Relaxed surfaces of SrRhGa6 (P4/mmm)

Miller indices refer to the conventional cell with roughly a = 4.4 Å, c = 8.3 Å. A slab's termination, or an adsorbate's site, needn't be the most stable one. Unless it was free, the lattice is the bulk crystal's, which may come from another functional.

A (001) slab with O added as an adsorbate (12 Ga, 1 O, 2 Rh and 2 Sr atoms), relaxed in r2SCAN with the first 9 atoms held:
17
Lattice="6.1037 0 0 0 6.1037 0 0 0 23.5995" pbc="T T F"
Sr 0 0 6.808
Ga 3.052 0 7.695
Ga 0 3.052 7.695
Ga 1.658 1.658 9.197
Ga 4.445 1.658 9.197
Ga 1.658 4.445 9.197
Ga 4.445 4.445 9.197
Rh 0 0 10.276
Rh 3.052 3.052 10.824
Ga 1.418 1.384 11.901
Ga 4.686 1.384 11.901
Ga 1.426 4.728 11.9
Ga 4.677 4.728 11.9
Ga 0 3.06 13.379
Ga 3.052 0.014 13.459
Sr 3.052 3.063 14.713
O 0 3.062 15.13

A (001) slab (12 Ga, 2 Rh and 2 Sr atoms), relaxed in r2SCAN with the first 9 atoms held:
16
Lattice="6.1037 0 0 0 6.1037 0 0 0 23.5995" pbc="T T F"
Sr 0 0 6.808
Ga 3.052 0 7.695
Ga 0 3.052 7.695
Ga 1.658 1.658 9.197
Ga 4.445 1.658 9.197
Ga 1.658 4.445 9.197
Ga 4.445 4.445 9.197
Rh 0 0 10.276
Rh 3.052 3.052 10.824
Ga 1.39 1.401 11.903
Ga 4.707 1.395 11.903
Ga 1.386 4.698 11.903
Ga 4.711 4.704 11.904
Ga 6.095 3.047 13.429
Ga 3.045 6.097 13.403
Sr 3.045 3.046 14.297
